Relaxed structures from a DFT study of a Si dangling bond (backed by three O) near the interface of SiO2 on Si(001) (model 4)

They can include metastable forms and reference structures, such as a clean host or a free molecule. Learned potentials proposed many of the starting structures, and made any amorphous part.

A periodic cell (H11O218Si330, charge -1), relaxed in HSE06:
559
Lattice="11.5491 11.5491 0 -11.5491 11.5491 0 0.6552 -0.0234 34.7783" pbc="T T T"
O -3.766 7.346 0.3
Si -1.053 11.554 0.259
Si 10.498 11.555 0.261
O -3.766 18.896 0.299
Si -5.385 11.206 0.379
Si 6.166 11.207 0.379
Si -5.321 7.713 0.581
Si 6.229 7.715 0.582
O -1.609 13.042 0.568
O 9.94 13.043 0.57
Si 1.326 3.947 0.817
Si -10.235 11.54 0.817
Si 1.313 11.539 0.816
Si 1.326 15.497 0.818
O -5.326 12.736 0.929
O 6.225 12.737 0.93
Si -1.063 4.195 0.955
Si -1.062 15.745 0.955
O -5.981 6.339 1.122
O 5.569 6.34 1.124
Si -0.903 7.706 1.115
Si 1.486 7.694 1.101
Si 1.487 19.244 1.101
Si -0.902 19.256 1.115
O -1.843 10.739 1.413
O 9.707 10.74 1.414
O -5.637 15.315 1.709
O 5.912 15.314 1.709
Si 1.87 1.948 2.042
Si -1.719 2.263 2.045
Si -5.548 9.548 2.046
Si 6.001 9.549 2.047
Si 1.87 13.497 2.041
Si -1.719 13.812 2.043
Si -9.611 9.692 2.205
Si 1.938 9.692 2.205
Si -5.577 13.74 2.199
Si 5.973 13.74 2.2
Si 1.988 5.716 2.253
Si -5.693 16.839 2.33
Si 5.856 16.839 2.33
Si 1.988 17.266 2.254
Si -1.6 5.9 2.384
Si -1.667 9.448 2.406
Si -1.6 17.45 2.384
Si -1.667 20.997 2.406
Si -7.544 9.595 3.378
Si 4.005 9.595 3.378
Si -7.641 13.429 3.357
Si 3.908 13.429 3.357
Si -3.669 5.718 3.515
Si -3.709 9.512 3.542
Si 7.841 9.512 3.543
Si -3.622 13.494 3.468
Si 7.928 13.494 3.469
Si -3.669 17.267 3.514
Si 0.092 1.922 3.558
Si 3.925 5.628 3.6
Si 0.092 13.471 3.556
Si 3.925 17.178 3.6
Si 0.219 5.747 3.785
Si 0.199 9.632 3.772
Si 0.219 17.296 3.785
Si 0.2 21.181 3.772
Si -7.571 7.666 4.812
Si 3.978 7.666 4.811
Si -7.551 11.518 4.775
Si -3.659 11.523 4.811
Si 3.998 11.518 4.775
Si 7.89 11.522 4.812
Si -3.643 3.811 4.905
Si -3.738 7.618 4.913
Si -7.627 15.252 4.904
Si 3.922 15.252 4.903
Si -3.643 15.36 4.905
Si -3.737 19.166 4.913
Si 0.145 3.775 5.008
Si -11.392 11.596 4.993
Si 0.156 11.596 4.992
Si 0.145 15.324 5.008
Si 0.194 7.686 5.067
Si 0.194 19.235 5.067
Si -5.675 7.654 6.225
Si 5.874 7.653 6.224
Si -5.617 11.541 6.157
Si 5.933 11.54 6.157
Si -5.635 15.334 6.193
Si 5.913 15.334 6.194
Si -1.783 3.805 6.324
Si 2.074 3.754 6.332
Si -1.806 7.655 6.284
Si 2.147 7.678 6.32
Si -9.418 11.535 6.258
Si -1.8 11.527 6.276
Si 2.131 11.536 6.258
Si 9.749 11.527 6.276
Si 2.074 15.303 6.332
Si -1.783 15.354 6.324
Si -1.806 19.204 6.284
Si 2.147 19.227 6.321
Si -5.638 9.607 7.55
Si 5.911 9.607 7.549
Si -1.783 5.741 7.642
Si 2.108 5.72 7.633
Si -9.437 9.615 7.645
Si -1.794 9.587 7.617
Si 2.112 9.616 7.644
Si -5.616 13.433 7.581
Si 5.933 13.433 7.581
Si -5.654 17.264 7.566
Si -1.783 17.29 7.642
Si 2.108 17.269 7.634
Si 5.895 17.264 7.566
Si -1.794 21.136 7.617
Si -9.444 13.409 7.683
Si -1.796 13.429 7.658
Si 2.105 13.409 7.683
Si 9.753 13.429 7.658
Si -3.733 5.736 8.941
Si -3.731 9.583 8.941
Si 7.819 9.582 8.941
Si -3.733 17.285 8.941
Si 0.147 1.868 8.992
Si 0.161 5.732 8.964
Si 4.022 5.715 8.986
Si -7.51 9.611 8.992
Si 0.146 9.58 8.963
Si 4.039 9.61 8.991
Si -7.507 13.448 8.996
Si -3.724 13.44 8.987
Si 0.146 13.418 8.993
Si 4.043 13.449 8.996
Si 7.826 13.44 8.987
Si 0.161 17.282 8.965
Si 4.023 17.265 8.986
Si 0.146 21.128 8.964
Si 0.152 3.815 10.331
Si 0.159 7.645 10.322
Si 4.03 7.649 10.326
Si -3.721 7.653 10.304
Si 7.829 7.652 10.304
Si -3.726 11.493 10.305
Si 0.123 11.496 10.335
Si 7.824 11.492 10.303
Si 11.673 11.494 10.334
Si -3.715 15.387 10.324
Si 0.151 15.364 10.333
Si 7.835 15.387 10.323
Si 0.159 19.194 10.325
Si 4.03 19.199 10.328
Si -7.516 11.536 10.352
Si 4.034 11.536 10.352
Si -7.516 15.366 10.371
Si 4.033 15.366 10.37
Si 2.069 11.497 11.65
Si -1.788 3.848 11.678
Si 2.077 3.81 11.688
Si -5.607 7.639 11.709
Si -1.787 7.648 11.654
Si 2.093 7.624 11.67
Si 5.942 7.638 11.707
Si -9.48 11.497 11.651
Si -5.596 11.528 11.712
Si -1.821 11.515 11.67
Si 5.954 11.528 11.71
Si 9.729 11.512 11.668
Si -5.591 15.389 11.732
Si -1.79 15.397 11.68
Si 2.078 15.361 11.688
Si 5.959 15.39 11.731
Si -1.788 19.195 11.657
Si 2.094 19.175 11.672
Si 2.041 1.865 13.002
Si -5.635 9.582 13.024
Si -1.786 9.574 12.993
Si 2.094 9.562 12.984
Si 5.917 9.581 13.021
Si 9.765 9.572 12.994
Si 2.041 13.415 13
Si -1.861 13.465 13.008
Si 9.693 13.463 13.003
Si 2.096 21.113 12.988
Si 2.093 5.718 13.079
Si 5.969 5.742 13.131
Si -1.778 5.76 13.076
Si -5.539 13.461 13.067
Si 6.014 13.462 13.064
Si -1.781 17.307 13.081
Si 2.094 17.268 13.08
Si 5.971 17.291 13.132
Si 0.059 1.891 14.306
Si -3.704 9.612 14.34
Si 0.166 9.592 14.303
Si 7.845 9.611 14.339
Si -7.528 13.356 14.262
Si 0.059 13.443 14.305
Si 4.024 13.355 14.258
Si 0.167 21.14 14.307
Si 0.15 5.771 14.434
Si -7.56 9.506 14.374
Si 3.99 9.502 14.367
Si 0.151 17.322 14.434
Si 4.02 5.689 14.459
Si -3.651 5.777 14.532
Si -3.664 13.551 14.549
Si 7.892 13.551 14.542
Si 4.021 17.245 14.46
Si -3.657 17.322 14.535
Si -7.5 11.458 15.645
Si 0.139 11.518 15.634
Si 4.049 11.453 15.637
Si 11.692 11.517 15.638
Si 0.046 3.782 15.698
Si -3.624 11.503 15.712
Si 7.93 11.505 15.707
Si -7.576 15.204 15.663
Si 3.97 15.205 15.657
Si 0.044 15.334 15.7
Si 3.982 7.626 15.806
Si -3.721 7.779 15.787
Si 0.157 7.751 15.754
Si 7.83 7.777 15.788
Si 3.98 19.178 15.814
Si 0.162 19.299 15.757
Si -3.546 3.939 16.061
Si -3.567 15.488 16.072
Si 2.006 3.364 16.827
Si 2.005 14.913 16.824
Si -9.451 11.835 16.864
Si 2.098 11.836 16.853
Si -1.776 8.142 17.05
Si -5.563 11.598 16.983
Si 5.988 11.593 16.971
Si -1.772 19.69 17.049
Si 5.915 7.613 17.149
Si -1.71 11.257 17.053
Si 9.841 11.256 17.054
Si -5.634 7.619 17.152
Si 2.043 7.711 17.156
O -4.79 15.564 17.19
O 6.773 15.557 17.175
Si 2.042 19.268 17.169
O 2.022 1.83 17.39
Si -1.588 3.951 17.404
O 2.036 13.378 17.393
Si -6.133 14.658 17.42
Si 5.431 14.658 17.395
Si -1.598 15.505 17.396
O -5.575 13.142 17.459
O 5.955 13.134 17.467
O -1.711 9.698 17.58
O 9.832 9.697 17.576
H -5.582 6.274 17.777
H 5.965 6.272 17.78
O 1.946 4.345 18.107
O 1.976 15.885 18.113
O -9.417 10.883 18.159
O 2.13 10.892 18.16
O -5.468 10.649 18.309
O 6.08 10.65 18.304
O -1.634 12.264 18.337
O 9.903 12.263 18.336
O -1.812 7.191 18.371
O -1.802 18.739 18.37
Si 1.849 5.88 18.574
Si 1.853 17.425 18.569
Si 5.595 9.194 18.843
Si 2.438 9.428 18.768
O -6.978 14.812 18.782
O 4.637 14.831 18.799
Si 2.431 20.981 18.799
Si -1.2 5.792 18.937
Si -5.957 9.197 18.851
Si -1.2 17.336 18.935
Si -1.68 2.209 18.991
Si -1.689 13.765 18.98
O -7.544 9.261 19.123
O 4.006 9.282 19.125
O 0.379 6.018 19.248
O 0.382 17.541 19.245
O 3.106 6.096 19.543
O 3.11 17.634 19.547
O -3.073 13.933 19.789
O 8.462 13.921 19.785
O -0.475 14.01 20.043
O -0.481 2.456 20.055
O -5.223 8.814 20.249
O 1.656 9.458 20.186
O 1.649 20.998 20.203
O 6.316 8.838 20.255
H -1.373 9.615 20.313
Si 4.596 14.345 20.348
H -1.404 21.151 20.307
O -1.905 5.543 20.373
Si -7.016 14.294 20.351
O -1.907 17.086 20.368
O -5.501 13.813 20.61
O 5.41 6.408 20.662
O 6.051 13.792 20.719
O 5.418 17.934 20.687
Si 3.969 5.702 20.839
O -10.651 11.96 20.768
O 0.925 11.992 20.793
O -7.969 13.122 20.842
O 3.626 13.133 20.822
Si 3.964 17.264 20.849
O 4.176 4.139 21.113
Si -4.017 13.963 21.103
Si 7.574 13.966 21.128
O 4.154 15.684 21.133
Si -5.227 7.58 21.3
Si 6.317 7.583 21.29
Si 0.199 1.734 21.351
Si 1.399 10.548 21.363
Si -10.12 10.556 21.403
Si 0.157 13.296 21.35
O -3.725 7.066 21.493
O -3.731 18.618 21.474
Si -2.258 6.435 21.685
Si -1.186 9.248 21.718
Si -2.267 17.985 21.676
Si -1.185 20.796 21.712
O -1.191 7.629 21.883
O -3.887 15.364 21.919
O 7.701 15.371 21.926
O -1.2 19.172 21.881
O 3.125 6.331 22.049
O -3.542 12.819 22.148
O 3.11 17.877 22.054
O 1.014 2.824 22.23
O -8.808 10.91 22.223
O 2.757 10.934 22.164
O 8.02 12.823 22.181
O 1.008 14.368 22.234
O 0.233 9.862 22.26
Si 3.636 12.313 22.261
O -0.955 12.693 22.334
O 10.609 12.699 22.335
O 0.216 21.404 22.257
Si -7.648 12.196 22.373
O 9.104 9.847 22.556
O -2.435 9.857 22.555
H 4.996 11.933 22.634
O -5.853 7.962 22.735
O 5.698 7.973 22.729
O -2.228 5.488 23.006
O -2.251 17.03 22.993
Si -2.295 12.941 23.174
Si 9.295 12.94 23.193
Si -3.108 4.167 23.323
Si -3.139 15.712 23.305
O -8.513 13.256 23.436
O 3.038 13.311 23.405
Si 1.966 2.866 23.574
Si 2.863 5.942 23.581
Si 1.922 14.468 23.587
Si 2.853 17.525 23.593
O -2.239 2.894 23.807
O 2.587 4.372 23.757
O -2.254 14.443 23.784
O 2.57 15.941 23.769
O 1.574 6.828 24.032
O 1.558 18.393 24.037
Si -2.79 10.261 24.073
Si 8.768 10.258 24.073
Si -6.155 7.546 24.26
Si 5.395 7.537 24.252
O -2.385 11.815 24.32
O 9.183 11.808 24.331
O 4.206 6.448 24.372
O -4.36 10.126 24.364
O 7.187 10.15 24.36
O 4.2 18.003 24.378
O -4.197 15.998 24.494
O 7.362 16 24.494
O 1.056 2.668 24.936
O -4.805 6.93 24.932
O 6.75 6.934 24.927
O 1.063 14.19 24.942
O 9.576 9.248 25.025
O -1.953 9.26 25.011
O -6.501 8.863 25.133
O 5.054 8.865 25.118
Si 0.939 7.048 25.485
Si 0.927 18.614 25.494
Si -4.298 5.576 25.635
Si -5.425 10.004 25.561
Si 6.135 9.992 25.565
Si -4.302 17.124 25.631
O -0.366 6.106 25.72
O -0.372 17.663 25.721
O 0.45 8.57 25.809
O 0.437 20.13 25.827
O -6.219 11.362 25.88
O 5.33 11.357 25.861
O -6.332 13.971 25.931
O 5.216 13.952 25.91
H -6.075 14.845 26.236
H 5.476 14.827 26.212
Si -1.036 9.043 26.307
Si -1.052 20.596 26.321
O -2.888 5.702 26.391
O -2.892 17.248 26.39
Si 0.94 2.309 26.491
O 2.12 6.559 26.477
Si 0.936 13.853 26.512
O 2.112 18.113 26.476
O -0.274 1.277 26.761
Si -6.046 12.667 26.812
Si 5.508 12.655 26.808
O -0.283 12.834 26.776
O -5.398 16.688 26.76
O 6.155 16.679 26.761
Si -1.475 6.256 26.897
O -4.569 9.538 26.883
O 6.983 9.534 26.887
Si -1.482 17.807 26.899
O -9.271 13.134 27.025
O 2.278 13.122 27.02
O -1.619 7.837 27.227
O -1.09 10.386 27.162
O 10.431 10.39 27.174
O -1.628 19.384 27.239
O 0.7 3.605 27.436
O -4.543 12.628 27.407
O 7.007 12.62 27.4
O 0.716 15.164 27.431
O -8.856 10.689 27.942
O 2.695 10.681 27.938
Si -0.883 11.806 27.861
Si 10.669 11.816 27.854
Si 2.606 6.576 28.002
Si 2.605 18.135 27.999
Si 5.732 5.916 28.125
O 4.139 6.102 28.137
O -7.023 12.57 28.124
O 4.527 12.564 28.113
Si 5.729 17.467 28.122
O 4.136 17.652 28.124
O -0.963 5.463 28.21
Si -8.606 12.278 28.199
Si 2.944 12.268 28.2
O -0.964 17.006 28.206
O -4.996 7.302 28.251
O 6.555 7.302 28.258
Si -5.112 8.92 28.268
Si 6.438 8.917 28.274
O -6.682 9.248 28.257
O 4.869 9.249 28.254
O 2.474 8.099 28.506
O -2.205 12.484 28.462
O 9.35 12.511 28.452
O 2.473 19.655 28.503
Si 0.37 4.632 28.628
Si 0.372 16.188 28.63
Si -8.2 9.433 28.704
Si 3.35 9.425 28.704
Si 7.831 12.899 28.745
Si -3.721 12.893 28.752
O 1.639 5.617 28.861
O 1.639 17.175 28.86
O 0.084 11.492 29.111
O 11.627 11.495 29.109
O 7.637 14.458 29.135
O -3.893 14.453 29.15
O -5.362 16.616 29.405
O 6.174 16.62 29.407
O -4.328 9.523 29.547
O 7.222 9.526 29.549
O -9.234 12.644 29.669
O 2.319 12.641 29.666
O 0.104 3.92 30.045
O -4.266 12.07 30.024
O 7.291 12.073 30.018
O 0.11 15.465 30.04
Si -4.802 15.313 30.157
Si 6.737 15.315 30.153
Si 0.956 0.476 30.341
O -8.138 9.723 30.274
O 3.412 9.724 30.272
Si 0.959 12.024 30.344
Si -4.241 10.627 30.737
Si 7.312 10.633 30.737
O -6.095 14.523 30.742
O 5.447 14.522 30.741
H -4.507 6.91 30.758
H 7.052 6.898 30.767
O 0.086 1.566 31.148
O 0.089 13.116 31.147
O -10.237 10.81 31.359
O 1.318 10.812 31.363
O -3.892 15.799 31.405
O 7.654 15.793 31.399
Si 0.127 3.148 31.455
O -4.668 7.487 31.505
O 6.88 7.485 31.505
Si 0.129 14.699 31.454
Si -9.019 9.778 31.603
Si 2.534 9.776 31.604
O -2.887 10.56 31.639
O 8.665 10.564 31.64
O -5.522 10.538 31.715
O 6.029 10.548 31.712
O 2.013 8.303 32.047
O 2.01 19.853 32.048
O 1.458 3.343 32.328
O 4.359 7.124 32.286
Si -6.532 14.173 32.266
Si 5.014 14.175 32.266
O 1.46 14.894 32.327
O 4.358 18.674 32.285
O -1.087 3.656 32.385
O -7.016 12.653 32.357
O 4.528 12.654 32.358
O -1.086 15.208 32.382
Si -5.636 7.02 32.701
Si 5.914 7.019 32.703
O -7.97 10.27 32.725
O 3.584 10.267 32.724
Si -6.612 11.134 32.739
Si 4.939 11.137 32.74
O 3.915 3.657 32.817
O 2.214 5.739 32.848
O 3.915 15.208 32.819
O 2.213 17.29 32.848
Si 2.869 7.212 32.897
Si 2.868 18.763 32.897
Si -4.356 15.77 32.966
Si 7.193 15.769 32.961
Si -2.339 10.312 33.145
Si 9.213 10.313 33.145
O -2 8.733 33.205
O -5.224 14.425 33.196
O 6.324 14.424 33.193
O -5.291 17.065 33.187
O 6.257 17.064 33.181
O -2 20.284 33.204
Si 2.459 4.182 33.26
O -1.471 6.125 33.315
Si 2.459 15.734 33.261
O -1.471 17.675 33.314
O -0.956 11.082 33.566
O 10.595 11.082 33.568
Si -1.526 4.524 33.683
Si -1.524 16.074 33.683
O -3.094 4.184 33.944
O -5.382 8.032 33.943
O 6.167 8.034 33.943
O -3.092 15.732 33.947
Si -1.757 7.475 34.182
O -3.463 10.801 34.212
O 8.088 10.802 34.212
Si -1.757 19.026 34.182
O -6.068 11.096 34.251
O 5.484 11.098 34.251
H -8.805 11.556 34.347
H 2.744 11.554 34.347
O 2.905 7.695 34.431
O 2.906 19.244 34.431
